Relaxed surfaces of V4Ni12GaCu3 (P21/m)

Miller indices refer to the conventional cell with roughly a = 4.4 Å, b = 5.0 Å, c = 20.6 Å, beta = 86.7°. A slab's termination, or an adsorbate's site, needn't be the most stable one. Unless it was free, the lattice is the bulk crystal's, which may come from another functional.

A (001) slab (12 Cu, 4 Ga, 48 Ni and 16 V atoms), relaxed in r2SCAN:
80
Lattice="4.3577 0 0 0 4.9657 0 0 0 53.4424" pbc="T T F"
Ga 3.463 1.241 7.15
Cu 1.301 2.484 7.313
Cu 1.301 4.964 7.313
Cu 3.481 3.724 7.353
Ni 2.756 0 9.375
Ni 2.756 2.482 9.375
Ni 0.598 3.724 9.381
V 0.583 1.241 9.473
Ni 2.014 1.241 11.394
Ni 4.168 2.485 11.407
V 1.975 3.724 11.377
Ni 4.168 4.964 11.407
V 3.409 1.241 13.443
Ni 1.233 2.485 13.419
Ni 3.406 3.724 13.434
Ni 1.233 4.964 13.419
Ni 0.464 1.241 15.445
V 0.459 3.724 15.437
Ni 2.638 0 15.451
Ni 2.638 2.483 15.451
Ni 4.053 0 17.467
V 1.875 1.241 17.483
Ni 4.053 2.483 17.467
Ni 1.869 3.724 17.472
Ni 1.103 0.002 19.498
Ni 3.287 1.241 19.486
Ni 1.103 2.481 19.498
V 3.281 3.724 19.473
Ni 2.525 0.003 21.512
Ni 2.525 2.48 21.512
Ni 0.318 3.724 21.518
V 0.363 1.241 21.554
V 1.727 3.724 23.437
Ni 3.937 2.484 23.544
Ni 3.937 4.964 23.544
Ni 1.741 1.241 23.55
Cu 1.031 0.012 25.642
Cu 3.215 1.241 25.627
Cu 1.031 2.471 25.642
Ga 3.216 3.724 25.626
Ga 0.269 1.241 27.816
Cu 2.454 2.495 27.801
Cu 0.27 3.724 27.815
Cu 2.454 4.954 27.801
Ni 3.906 0.002 29.898
Ni 3.906 2.481 29.898
Ni 1.744 3.724 29.892
V 1.758 1.241 30.006
Ni 3.167 1.241 31.925
Ni 0.961 2.486 31.93
V 3.122 3.724 31.888
Ni 0.961 4.963 31.93
Ni 2.382 2.485 33.944
Ni 2.382 4.964 33.944
V 0.204 1.241 33.969
Ni 0.198 3.724 33.956
Ni 3.79 0 35.976
Ni 1.617 1.241 35.971
Ni 3.79 2.483 35.976
V 1.61 3.724 35.96
Ni 0.847 0 37.991
V 3.026 1.241 38.005
Ni 0.847 2.483 37.991
Ni 3.021 3.724 37.997
Ni 2.253 0.002 40.024
Ni 0.079 1.241 40.009
Ni 2.253 2.481 40.024
V 0.076 3.724 39.999
Ni 3.675 0.002 42.036
Ni 3.675 2.481 42.036
Ni 1.471 3.724 42.049
V 1.51 1.241 42.065
V 2.902 3.724 43.969
Ni 2.887 1.241 44.062
Ni 0.729 2.483 44.067
Ni 0.729 4.965 44.067
Cu 2.184 0.002 46.129
Cu 0.005 1.241 46.09
Cu 2.184 2.481 46.129
Ga 0.022 3.724 46.292
